Relaxed structures: amorphous Si75Al25 oxynitride with 75% N

A learned potential made each cell by melting and quenching, and DFT then relaxed it at 0 K.

A cell of the glass, with its volume free (Al10N42O14Si31), relaxed in r2SCAN+rVV10:
97
Lattice="10.3491 0 0 0 10.3491 0 0 0 10.3491" pbc="T T T"
Si 7.385 7.581 0.061
N 7.838 9.244 0.051
Al 2.464 6.706 0.373
N 1.349 8.395 0.55
N 1.384 5.281 0.588
O 5.873 7.329 0.612
N 10.039 0.414 0.938
N 5.32 1.554 1.017
Si 3.566 2.169 1.031
N 8.178 6.36 1.03
Si 8.121 4.591 1.068
Si 6.885 2.514 1.214
Si 4.807 8.371 1.201
N 9.73 4.018 1.294
Si 8.534 10.048 1.401
Al 1.337 10.296 1.586
N 2.902 0.769 1.812
O 3.571 7.337 1.773
N 3.227 3.537 1.859
N 7.503 0.99 1.98
Si 0.474 5.097 2.007
Al 0.317 8.126 2.043
N 7.117 3.844 2.301
Si 5.876 0.598 2.409
N 5.422 9.286 2.534
Si 8.57 6.944 2.599
N 8.818 8.693 2.564
N 10.28 6.513 2.804
O 5.275 5.656 2.852
N 0.904 9.415 3.261
Si 3.337 0.964 3.44
Si 2.598 3.609 3.357
O 1.244 4.629 3.448
Si 6.526 4.909 3.485
Al 3.884 6.465 3.48
N 5.003 1.501 3.605
N 7.79 6.091 3.836
N 2.282 2.097 4.167
O 2.216 7.309 4.217
Si 4.985 9.087 4.267
Al 9.64 9.28 4.31
N 3.424 9.842 4.329
O 3.464 4.698 4.362
Si 2.012 8.97 4.477
Al 0.834 6.242 4.664
N 4.739 7.504 4.74
O 8.596 3.36 5.008
N 8.973 0.414 5.102
N 6.145 4.29 5.073
Al 9.735 2.095 5.196
Si 5.327 1.427 5.315
N 9.691 7.638 5.285
N 5.923 10.051 5.279
Si 8.335 6.512 5.412
Si 4.531 4.223 5.62
Si 7.479 0.199 5.949
Si 2.309 2.327 5.923
O 1.301 9.493 5.892
N 4.109 2.62 5.971
N 0.735 3.005 5.986
Si 7.314 3.366 5.97
N 6.775 1.777 6.092
Si 5.234 6.884 6.201
N 6.942 7.011 6.264
O 9.239 5.544 6.412
N 1.431 5.959 6.605
N 4.323 5.531 6.722
Al 10.299 6.98 7.004
Al 0.483 4.344 7.218
N 2.317 1.316 7.311
N 7.719 9.526 7.337
Si 1.639 10.153 7.406
O 7.488 3.787 7.524
O 5.15 8.043 7.572
Si 6.977 8.066 7.569
Si 2.853 5.584 7.703
N 2.301 4.023 8.096
N 2.447 8.883 8.174
O 0.008 7.533 8.62
Si 2.368 2.434 8.697
Si 3.869 8.222 8.75
N 0.451 10.193 8.685
O 6.02 0.703 8.8
Si 8.355 3.282 8.814
N 9.773 4.276 8.795
O 7.366 7.172 8.845
Al 7.664 0.115 8.914
N 8.75 1.603 8.956
N 3.307 6.629 9.083
Si 0.984 8.66 9.234
Si 10.214 1.118 9.691
N 3.62 1.85 9.675
Si 4.834 0.657 9.828
N 1.037 2.389 9.834
N 4.407 9.274 10.099
Si 0.417 4.015 10.16
N 7.42 3.53 10.25

A cell of the glass, with its volume free (Al11N43O14Si31), relaxed in r2SCAN+rVV10:
99
Lattice="10.3467 0 0 0 10.3467 0 0 0 10.3467" pbc="T T T"
N 1.529 7.309 0.026
N 8.334 3.729 0.085
O 6.479 5.817 0.098
N 3.404 1.507 0.203
Al 10.2 4.019 0.18
N 4.133 7.022 0.184
N 10.288 10.055 0.246
N 0.726 2.361 0.392
Al 4.207 10.22 0.543
Al 0.164 8.285 0.653
Si 7.153 4.44 1.027
Si 2.798 7.337 1.142
O 9.132 7.359 1.14
N 5.827 0.344 1.234
N 5.764 3.334 1.233
Si 5.407 6.666 1.214
Al 7.019 9.281 1.199
Si 2.209 2.29 1.263
O 3.028 9.153 1.505
N 0.167 5.101 1.585
N 2.707 3.823 1.833
O 6.219 7.909 1.789
Si 9.922 0.047 1.882
Si 5.978 1.76 2.099
Si 9.257 6.074 2.171
O 8.373 9.811 2.232
N 7.758 5.254 2.424
Al 4.418 4.001 2.542
Si 1.557 4.941 2.536
N 5.144 5.686 2.541
O 0.701 9.214 2.47
N 2.391 6.558 2.67
N 2.259 1.269 2.876
N 9.862 1.302 2.918
Si 2.232 9.786 2.904
N 7.199 2.006 3.269
N 4.779 2.149 3.313
Al 8.327 0.705 3.644
Si 6.538 5.731 3.636
O 9.636 6.672 3.625
Al 0.527 2.397 3.819
N 0.98 4.231 3.977
N 3.024 8.918 4.136
Si 3.343 1.959 4.189
Si 2.777 7.171 4.275
Si 6.149 2.644 4.416
N 5.991 4.317 4.55
O 3.466 3.676 4.556
N 6.801 6.928 4.776
Si 10.143 6.519 5.12
N 4.116 6.472 5.238
N 1.39 7.093 5.274
N 8.061 10.326 5.296
Si 4.516 4.759 5.358
N 3.077 0.936 5.5
N 0.463 2.338 5.633
N 5.345 9.321 5.587
Si 3.645 9.664 5.631
Si 0.791 3.994 5.672
Si 5.579 7.53 5.688
N 6.005 1.862 5.923
O 9.248 7.749 5.91
N 0.631 9.727 5.945
Si 9.321 9.521 6.048
Si 6.51 0.183 6.059
N 9.908 5.153 6.127
Al 1.366 1.014 6.461
Si 1.466 8.302 6.54
O 2.011 4.275 6.728
N 4.635 4.199 6.964
N 3.038 8.726 6.983
Si 5.289 2.578 7.356
Si 9.328 7.648 7.64
N 8.987 9.275 7.722
N 6.593 0.068 7.763
O 8.525 3.608 7.771
Si 3.168 4.53 7.81
Si 9.369 4.984 7.763
N 5.611 7.579 7.81
O 4.058 1.558 7.857
N 0.64 7.497 7.858
N 8.417 6.377 8.181
O 2.84 6.127 8.311
N 1.369 1.198 8.364
Al 3.808 7.7 8.522
Si 5.846 9.157 8.564
Si 8.026 10.19 8.714
N 6.177 2.753 8.814
Si 2.815 1.916 8.899
N 0.292 4.967 8.96
Si 1.248 6.36 8.973
Al 6.956 6.901 9.047
N 8.766 1.317 9.148
Si 7.865 2.827 9.052
N 3.212 3.585 9.18
O 4.399 9.38 9.32
Si 0.154 1.139 9.627
N 7.185 8.887 9.69
Al 4.793 2.967 10.034

A cell of the glass, with its volume free (Al10N42O14Si31), relaxed in r2SCAN+rVV10:
97
Lattice="10.2079 0 0 0 10.2079 0 0 0 10.2079" pbc="T T T"
O 1.785 5.471 0.068
O 7.573 2.247 0.259
Si 3.112 4.614 0.278
N 2.675 2.936 0.446
Si 4.345 8.945 0.766
N 8.231 7.931 0.867
Si 9.713 8.918 1.082
O 9.546 5.314 1.227
Al 7.908 6.007 1.302
O 1.593 0.611 1.415
N 8.663 0.089 1.519
O 3.976 5.304 1.457
Si 7.986 1.682 1.698
N 5.699 9.502 1.681
O 3.015 8.777 1.758
Si 2.35 1.998 1.868
Si 7.403 9.132 1.886
N 0.219 8.094 2.377
Al 9.983 4.06 2.499
N 8.519 3.006 2.674
Si 5.282 0.494 2.832
N 3.735 1.385 2.758
Si 1.829 8.288 2.806
N 6.651 1.455 2.888
N 1.163 2.699 2.857
Si 3.893 5.909 2.981
O 7.889 6.027 3.116
N 5.322 6.634 3.377
N 2.523 6.863 3.384
O 7.617 8.871 3.518
Al 9.551 6.835 3.597
Si 7.206 2.834 3.766
N 0.22 5.246 3.783
N 5.987 4.043 3.953
N 3.268 4.603 3.969
Si 6.501 5.715 4.037
Si 3.621 1.076 4.437
Si 0.96 2.112 4.421
N 4.785 10.07 4.44
N 1.628 8.848 4.533
Si 1.646 4.955 4.563
Si 4.527 3.943 4.866
N 9.998 0.979 4.982
Si 2.37 7.392 5.013
Si 7.93 8.691 5.111
O 4.285 2.338 5.24
N 2.184 1.112 5.345
O 1.392 3.446 5.332
N 9.11 7.505 5.301
N 7.732 2.718 5.401
O 3.841 7.681 5.556
O 6.286 8.139 5.581
Si 0.985 9.993 5.6
Si 4.809 8.964 5.689
N 6.885 5.624 5.814
Si 8.63 1.385 5.935
N 1.678 6.093 5.95
N 7.858 10.073 6.17
Al 2.754 2.775 6.488
Si 7.565 4.135 6.478
N 4.036 4.302 6.516
Al 9.869 6.283 6.553
N 9.201 4.561 6.823
Si 6.386 6.937 6.818
N 0.638 9.453 7.205
Al 3.18 5.812 7.341
N 4.386 9.438 7.303
N 9.228 1.874 7.565
N 4.939 6.671 7.617
N 1.592 3.415 7.818
N 6.538 3.512 7.778
Si 10.064 3.472 7.813
Si 7.425 9.661 7.838
Si 4.842 3.652 7.937
N 7.277 7.968 7.863
N 3.857 2.101 8.12
Si 10.123 0.468 8.24
N 2.473 7.424 8.16
Si 4.055 8.013 8.334
Si 4.625 0.528 8.433
N 6.331 0.624 8.48
N 9.923 6.807 8.518
Si 0.938 8.059 8.465
Al 7.365 2.166 8.789
O 8.769 9.922 8.808
Si 2.281 2.441 9.033
N 1.265 1.089 9.089
N 4.149 4.711 9.12
Al 8.115 7.197 9.263
O 9.759 3.816 9.352
Al 5.414 6.085 9.506
Al 0.129 5.381 9.847
N 3.66 10.137 9.85
N 7.12 5.788 9.921
N 4.698 7.734 9.909
N 0.758 8.912 9.995
Si 1.933 10.163 10.18

A cell of the glass, with its volume free (Al10N42O14Si31), relaxed in r2SCAN+rVV10:
97
Lattice="10.3739 0 0 0 10.3739 0 0 0 10.3739" pbc="T T T"
N 1.169 2.96 0.165
Si 7.366 3.908 0.233
O 8.976 4.329 0.235
N 6.772 5.594 0.175
Si 0.325 6.761 0.171
Si 5.527 6.832 0.303
N 9.13 7.57 0.29
Al 1.295 9.363 0.507
N 4.743 10.305 0.451
N 7.215 0.18 0.722
O 9.507 1.285 0.735
Si 2.782 2.936 0.734
Si 7.851 6.665 0.987
N 6.656 8.037 0.973
N 3.085 4.544 1.122
Si 5.933 9.557 1.542
Si 8.141 1.331 1.65
N 7.411 2.901 1.687
O 4.773 6.559 1.682
Si 3.713 0.316 1.832
N 0.663 6.255 1.886
N 2.316 9.77 1.873
N 3.135 1.942 2.113
Si 1.871 5.09 2.27
Si 4.278 5.138 2.255
O 8.033 5.855 2.424
O 5.436 4.235 2.822
N 0.047 8.91 2.88
N 4.926 9.903 2.934
O 1.188 3.774 2.962
N 8.395 0.559 3.193
Al 7.11 4.117 3.23
Si 1.351 10.06 3.23
N 3.08 5.69 3.28
Si 0.468 7.257 3.305
N 0.718 1.258 3.413
Si 2.004 2.401 3.423
O 7.719 8.227 3.502
Si 8.899 9.384 3.679
Si 8.032 6.636 3.904
Al 9.502 1.756 4.066
O 8.182 3.028 4.272
N 9.654 6.711 4.424
O 1.732 7.391 4.38
Si 4.175 9.491 4.483
N 2.498 9.948 4.529
Si 3.293 6.552 4.697
N 7.134 5.535 4.758
N 2.63 2.508 4.954
N 4.049 7.989 5.24
N 9.379 9.267 5.343
O 4.554 0.368 5.649
Al 2.531 0.954 5.832
N 3.561 5.384 5.805
Si 8.025 2.816 5.915
Si 9.705 7.55 5.946
Al 2.045 8.5 5.988
N 9.504 1.791 6.068
Al 2.755 3.827 6.134
O 6.748 9.81 6.385
Si 9.829 0.056 6.51
Si 7.492 5.611 6.451
N 6.567 2.292 6.558
Si 5.806 0.739 6.683
N 8.616 4.205 6.708
N 1.091 10.111 6.681
N 0.746 7.273 6.846
N 8.166 7.266 6.757
N 1.1 4.271 6.934
Si 10.08 3.34 7.153
Si 7.665 8.836 7.33
Al 4.336 5.476 7.413
N 6.204 5.202 7.47
N 4.297 3.487 7.634
N 2.542 1.439 7.664
Si 1.24 5.829 7.728
Si 6.042 3.533 7.82
O 8.941 9.833 7.793
N 3.034 9.085 8.234
Si 1.878 10.344 8.184
N 5.179 0.783 8.306
N 2.833 6.121 8.27
Si 3.861 2.063 8.389
N 9.911 2.693 8.714
O 6.862 8.859 8.765
Al 4.727 9.398 9.047
Si 2.933 7.551 9.112
N 0.367 5.57 9.273
N 6.598 2.975 9.392
N 0.931 0.181 9.582
N 4.59 7.608 9.562
Si 10.354 4.02 9.794
Si 0.204 1.647 9.94
Al 5.921 1.333 10.027
O 3.847 2.275 10.02
N 1.59 7.779 10.153
Al 7.908 8.971 10.219

A cell of the glass, with its volume free (Al11N43O14Si31), relaxed in r2SCAN+rVV10:
99
Lattice="10.2588 0 0 0 10.2588 0 0 0 10.2588" pbc="T T T"
N 1.097 9.668 0.171
O 0.182 7.07 0.358
N 1.411 2.068 0.507
Al 4.937 7.83 0.497
Si 7.065 5.65 0.573
Si 2.383 0.596 0.811
N 5.649 4.373 0.784
Si 3.99 5.308 0.805
Si 9.442 5.906 0.785
N 8.369 9.743 0.815
Al 10.113 8.647 1.026
Si 5.599 0.458 1.147
N 2.615 4.371 1.051
Si 8.417 1.273 1.377
N 7.978 6.856 1.458
N 5.883 9.041 1.464
N 3.992 0.714 1.574
N 4.222 6.648 1.687
N 6.73 1.675 1.779
Si 7.444 8.508 1.879
N 10.157 4.815 1.964
Si 6.276 3.333 2.138
O 7.591 4.354 2.199
N 9.512 1.823 2.423
Si 1.583 4.66 2.43
Si 0.881 1.981 2.453
N 1.816 0.546 2.63
O 0.031 8.414 2.83
Si 3.533 0.031 3.072
N 3.042 8.641 3.147
Si 8.928 4.575 3.164
Si 3.431 6.97 3.174
N 1.589 3.216 3.433
N 1.986 6.002 3.386
N 5.399 3.443 3.531
N 7.769 8.77 3.505
Al 1.359 9.269 3.551
N 9.05 6.039 4.206
N 4.587 6.396 4.34
Al 9.257 7.926 4.277
N 4.336 0.612 4.423
Al 5.605 1.908 4.642
N 8.528 3.748 4.595
Si 4.942 4.73 4.63
Al 0.777 5.746 4.812
Si 7.364 9.718 4.822
N 7.314 1.137 4.876
Si 2.191 3.17 5.152
O 3.614 3.973 5.232
O 0.883 9.721 5.156
O 10.001 1.726 5.289
Si 8.503 2.271 5.446
Si 8.014 5.23 5.424
Al 4.803 7.649 5.628
O 6.124 8.937 5.615
N 6.317 4.886 5.721
O 8.703 9.142 5.753
N 0.49 7.233 5.885
N 3.282 8.727 5.905
Si 3.593 0.239 5.952
N 2.3 1.548 5.981
N 1.168 4.314 5.951
Si 0.759 0.79 6.105
O 5.403 2.508 6.295
Si 2.02 7.826 6.585
Si 6.499 3.514 6.805
N 8.222 6.121 6.871
N 8.088 2.892 7.029
N 2.694 6.321 7.241
N 4.615 0.298 7.33
Si 9.72 6.778 7.274
N 5.33 7.309 7.439
Al 5.873 9.224 7.403
Si 9.043 9.504 7.372
Si 1.576 4.965 7.475
N 10.229 0.471 7.627
O 1.588 8.662 7.91
Al 6.701 6.157 7.978
N 7.518 9.818 8.009
O 0.278 5.699 8.147
O 9.404 8.11 8.128
N 6.413 4.2 8.379
Si 3.911 6.763 8.358
O 1.755 3.78 8.607
Si 4.4 1.049 8.82
Al 8.22 3.427 8.85
N 4.091 5.369 9.34
Si 2.333 9.088 9.26
N 2.966 0.392 9.411
Al 0.27 0.964 9.446
N 4.039 2.683 9.368
Si 5.086 3.994 9.36
Si 7.53 0.312 9.482
N 3.612 8.013 9.498
N 5.862 0.646 9.72
N 8.646 1.68 9.825
O 6.287 6.737 9.796
Si 2.444 3.247 9.981
N 8.421 4.971 9.969

A cell of the glass, with its volume free (Al10N42O14Si31), relaxed in r2SCAN+rVV10:
97
Lattice="10.1694 0 0 0 10.1694 0 0 0 10.1694" pbc="T T T"
Si 9.311 2.274 0.01
Si 2.126 3.122 0.05
Si 1.668 9.605 0.002
O 3.684 2.3 0.308
O 8.653 8.208 0.323
Si 6.817 0.595 0.396
N 1.801 7.998 0.53
O 8.364 5.534 0.705
N 6.522 2.089 1.253
N 4.358 8.321 1.255
Si 4.103 6.668 1.433
O 1.789 3.678 1.519
N 5.625 5.85 1.492
N 1.56 0.2 1.644
Si 4.854 2.149 1.585
N 9.213 2.752 1.643
N 6.742 9.482 1.611
Si 8.13 8.586 1.843
N 4.434 0.654 2.243
O 9.059 9.855 2.228
Si 8.263 5.555 2.318
Si 2.19 7.975 2.252
Si 7.702 2.673 2.425
Si 5.247 9.28 2.353
N 4.563 3.451 2.612
Al 0.392 3.648 2.591
O 2.941 6.525 2.58
Si 2.84 0.475 2.791
Si 5.627 4.762 2.78
Si 0.359 9.729 2.81
N 7.244 4.297 2.885
N 0.616 8.034 2.911
N 9.778 5.292 3.08
N 8.125 7.234 3.071
N 2.843 9.113 3.531
Si 9.922 6.875 3.702
O 2.713 1.787 3.763
N 5.414 8.616 3.942
N 7.848 1.845 3.962
Si 3.892 2.9 4.078
O 5.141 5.496 4.171
N 0.352 0.339 4.258
N 0.149 3.061 4.402
Si 9.436 1.58 4.581
N 2.904 4.071 4.839
Al 6.864 7.931 4.804
Si 3.94 8.737 4.79
N 5.182 2.298 5.014
Si 3.871 5.382 5.211
Si 6.906 2.31 5.349
Al 9.699 4.648 5.293
N 0.258 6.486 5.303
O 8.122 9.006 5.308
N 3.391 7.12 5.523
Al 1.61 2.97 5.596
Al 0.846 0.193 6.033
N 7.802 3.579 6.234
Si 1.551 7.199 6.196
N 4.016 9.872 6.162
N 6.667 0.925 6.425
N 9.301 1.047 6.415
Si 4.954 1.177 6.35
O 1.883 1.503 6.422
N 6.234 7.309 6.524
Si 7.971 10.014 6.578
N 1.524 8.8 6.695
N 0.465 3.937 6.818
N 4.348 5.196 6.852
Si 4.603 6.928 6.992
Al 9.238 2.752 7.271
O 1.811 6.237 7.539
Si 2.987 9.287 7.509
N 4.465 2.213 7.617
Al 7.234 4.29 7.914
Si 7.266 7.341 7.936
Si 4.269 3.864 7.993
N 8.081 8.904 7.97
Si 1.291 4.708 8.062
N 3.873 7.947 8.142
N 8.154 5.911 8.177
N 2.648 3.883 8.734
N 5.678 4.337 8.938
N 8.709 3.46 8.994
N 2.829 10.154 9.01
Al 4.186 1.192 9.094
O 0.339 9.627 9.218
O 6.105 7.17 9.268
Si 9.085 5.212 9.442
Si 8.934 9.404 9.38
N 5.589 0.15 9.515
N 0.589 5.371 9.476
Al 2.071 6.613 9.557
Al 4.83 8.634 9.624
O 0.781 2.227 9.782
N 8.402 0.798 9.879
Si 5.388 5.677 9.908
N 3.717 5.998 10.094
